Relaxed structures: Pm-3n Nb3Pt(100) on Im-3m W(100)

2 cells of Nb3Pt(100) on 5 of W(100), with [01-1] along [02-1]; the film is strained by −3.2% and −3.2% in the plane and +2.7% along its normal. The learned potential PET-MAD placed the film on the substrate, for up to three pairs of terminations. DFT then relaxed up to 6 Å on each side of the interface, with the rest of the substrate held and the rest of the film rigid, and the same atoms of each slab alone.

The interface (30 Nb, 10 Pt and 40 W atoms), relaxed in r2SCAN+rVV10:
80
Lattice="3.1589 6.3177 0 -6.3177 3.1589 0 0 0 38.4" pbc="T T F"
W -1.573 1.579 7.107
W -4.732 4.738 7.107
W -1.573 4.738 7.107
W 1.586 4.738 7.107
W -1.573 7.897 7.107
W -6.315 3.159 8.502
W -3.156 3.159 8.502
W 0.002 3.159 8.502
W -3.156 6.318 8.502
W 0.002 6.318 8.502
W -1.579 1.58 10.152
W -4.738 4.738 10.152
W -1.579 4.738 10.152
W 1.58 4.738 10.152
W -1.579 7.897 10.152
W 0 0 11.696
W -3.159 3.159 11.696
W 0 3.159 11.696
W -3.159 6.318 11.696
W 0 6.318 11.696
W -1.578 1.585 13.289
W -4.732 4.74 13.289
W -1.577 4.74 13.301
W 1.576 4.738 13.287
W -1.578 7.892 13.289
W 0.002 0.004 14.864
W -3.154 3.161 14.869
W 0.003 3.163 14.876
W -3.159 6.32 14.871
W -0.001 6.319 14.866
W -1.564 1.596 16.461
W -4.72 4.735 16.459
W -1.579 4.743 16.471
W 1.567 4.746 16.463
W -1.583 7.884 16.453
W 0.007 0.014 17.998
W 0.005 3.142 18.048
W -3.184 3.157 18.013
W 0.038 6.324 18.016
W -3.172 6.353 18.045
Pt -1.583 4.726 19.642
Nb -1.563 7.871 19.6
Nb -1.576 1.615 19.663
Nb 1.502 4.747 19.701
Nb -4.706 4.79 19.667
Pt -6.244 3.17 21.107
Nb -3.172 3.091 21.282
Nb -0.149 6.381 21.399
Nb -3.212 6.523 21.467
Nb -0.04 3.04 21.738
Nb -4.741 3.919 23.442
Nb -2.214 4.629 23.407
Nb 2.409 6.238 23.509
Pt -2.74 1.837 23.616
Nb 0.105 5.295 23.786
Pt -4.285 6.574 23.826
Nb -0.419 2.579 24.849
Nb -1.883 7.406 24.752
Nb -3.12 3.013 26.216
Pt -5.887 3.413 26.22
Nb 1.618 4.592 26.216
Pt -1.149 4.992 26.22
Nb -3.918 5.393 26.218
Nb 0.821 6.973 26.218
Nb -0.362 2.622 27.564
Nb -1.941 7.361 27.564
Pt -2.73 1.834 28.801
Nb -4.703 3.807 28.816
Nb -2.332 4.597 28.81
Nb 0.035 5.386 28.816
Nb 2.407 6.176 28.81
Pt -4.309 6.572 28.801
Nb -0.36 2.623 30.283
Nb -1.94 7.361 30.283
Pt -5.901 3.407 31.317
Pt -1.163 4.986 31.317
Nb -3.125 2.981 31.364
Nb 1.613 4.561 31.364
Nb -3.937 5.425 31.362
Nb 0.801 7.004 31.362

The strained slab of Pm-3n Nb3Pt(100) alone (30 Nb and 10 Pt atoms), relaxed in r2SCAN+rVV10:
40
Lattice="3.1589 6.3177 0 -6.3177 3.1589 0 0 0 25.6" pbc="T T F"
Nb -0.289 2.66 6.958
Nb -1.869 7.398 6.958
Pt -5.817 3.45 8.025
Pt -1.079 5.03 8.025
Nb -3.041 3.017 8.244
Nb 1.698 4.597 8.245
Nb -3.859 5.473 8.244
Nb 0.879 7.053 8.243
Nb -0.289 2.663 9.45
Nb -1.869 7.401 9.45
Pt -2.659 1.877 10.833
Nb -4.643 3.847 10.778
Nb -2.256 4.643 10.772
Nb 0.095 5.426 10.778
Nb 2.482 6.222 10.772
Pt -4.239 6.615 10.834
Nb -0.292 2.664 12.118
Nb -1.87 7.403 12.118
Nb -3.051 3.054 13.433
Pt -5.818 3.454 13.437
Nb 1.687 4.634 13.433
Pt -1.08 5.034 13.437
Nb -3.849 5.434 13.435
Nb 0.89 7.014 13.435
Nb -0.293 2.664 14.782
Nb -1.872 7.402 14.782
Pt -2.661 1.875 16.019
Nb -4.634 3.848 16.033
Nb -2.263 4.638 16.027
Nb 0.104 5.427 16.033
Nb 2.476 6.218 16.027
Pt -4.24 6.614 16.019
Nb -0.291 2.664 17.5
Nb -1.871 7.402 17.5
Pt -5.832 3.448 18.534
Pt -1.094 5.027 18.534
Nb -3.056 3.022 18.581
Nb 1.682 4.602 18.581
Nb -3.868 5.466 18.579
Nb 0.87 7.046 18.579

The interface (30 Nb, 10 Pt and 40 W atoms), relaxed in r2SCAN+rVV10:
80
Lattice="3.1589 6.3177 0 -6.3177 3.1589 0 0 0 38.4" pbc="T T F"
W -1.573 1.579 6.87
W -4.732 4.738 6.87
W -1.573 4.738 6.87
W 1.586 4.738 6.87
W -1.573 7.897 6.87
W -6.315 3.159 8.265
W -3.156 3.159 8.265
W 0.002 3.159 8.265
W -3.156 6.318 8.265
W 0.002 6.318 8.265
W -1.579 1.58 9.915
W -4.738 4.738 9.915
W -1.579 4.738 9.915
W 1.58 4.738 9.915
W -1.579 7.897 9.915
W 0 0 11.459
W -3.159 3.159 11.459
W 0 3.159 11.459
W -3.159 6.318 11.459
W 0 6.318 11.459
W -1.578 4.738 13.041
W -1.575 1.581 13.056
W -4.742 4.739 13.054
W 1.587 4.739 13.052
W -1.581 7.896 13.057
W -3.168 3.151 14.613
W 0.009 3.156 14.623
W -3.16 6.321 14.622
W 0.017 6.326 14.613
W -6.313 3.159 14.651
W -1.576 4.74 16.148
W -4.772 4.733 16.244
W 1.624 4.744 16.239
W -1.557 1.579 16.251
W -1.59 7.898 16.254
W -3.171 3.172 17.672
W 0.036 6.299 17.671
W -0.08 3.377 17.762
W -3.071 6.11 17.76
W -6.308 3.162 17.958
Nb -1.809 1.827 19.601
Nb -1.298 7.639 19.595
Pt -3.821 3.997 19.999
Pt 0.739 5.459 19.986
Nb 0.534 2.551 20.122
Nb -3.613 6.901 20.161
Nb -1.539 4.725 20.947
Nb -6.282 3.154 21.107
Pt -0.808 2.351 22.502
Nb -3.498 2.771 22.483
Nb 0.413 6.688 22.471
Pt -2.269 7.111 22.52
Nb 1.203 4.331 22.63
Nb -4.293 5.126 22.638
Nb -6.285 3.151 23.795
Nb -1.543 4.726 23.775
Nb -1.93 1.967 25.157
Nb 0.428 2.752 25.156
Pt -3.914 3.941 25.155
Pt 0.825 5.52 25.155
Nb -3.509 6.705 25.157
Nb -1.152 7.49 25.156
Nb -6.285 3.148 26.445
Nb -1.547 4.728 26.445
Pt -0.758 2.358 27.737
Pt -2.338 7.096 27.737
Nb -3.527 2.76 27.811
Nb 1.211 4.34 27.811
Nb -4.312 5.115 27.811
Nb 0.427 6.694 27.811
Nb -6.289 3.147 29.087
Nb -1.551 4.726 29.087
Nb -1.913 1.974 30.332
Nb 0.399 2.747 30.335
Nb -3.493 6.713 30.332
Nb -1.181 7.485 30.335
Pt -3.924 3.938 30.439
Pt 0.814 5.518 30.439
Nb -1.559 4.723 31.571
Nb -3.138 9.462 31.571

The strained slab of Pm-3n Nb3Pt(100) alone (30 Nb and 10 Pt atoms), relaxed in r2SCAN+rVV10:
40
Lattice="3.1589 6.3177 0 -6.3177 3.1589 0 0 0 25.6" pbc="T T F"
Nb -1.87 1.976 6.993
Nb 0.444 2.748 6.992
Nb -3.449 6.715 6.993
Nb -1.135 7.486 6.992
Pt -3.871 3.941 7.074
Pt 0.867 5.521 7.073
Nb -6.24 3.151 8.048
Nb -1.502 4.731 8.048
Pt -0.714 2.362 9.511
Pt -2.293 7.1 9.511
Nb -3.475 2.75 9.587
Nb 1.263 4.33 9.587
Nb -4.27 5.133 9.585
Nb 0.469 6.713 9.585
Nb -6.242 3.151 10.805
Nb -1.504 4.73 10.805
Nb -1.891 1.97 12.168
Nb 0.467 2.755 12.167
Pt -3.874 3.943 12.166
Pt 0.864 5.523 12.166
Nb -3.47 6.708 12.168
Nb -1.112 7.493 12.167
Nb -6.245 3.151 13.456
Nb -1.507 4.73 13.456
Pt -0.719 2.36 14.748
Pt -2.298 7.099 14.748
Nb -3.488 2.763 14.822
Nb 1.25 4.342 14.822
Nb -4.272 5.117 14.822
Nb 0.466 6.697 14.822
Nb -6.25 3.149 16.098
Nb -1.511 4.729 16.098
Nb -1.874 1.977 17.343
Nb 0.438 2.749 17.346
Nb -3.453 6.715 17.343
Nb -1.141 7.488 17.346
Pt -3.884 3.941 17.45
Pt 0.854 5.52 17.45
Nb -6.257 3.147 18.582
Nb -1.519 4.726 18.582
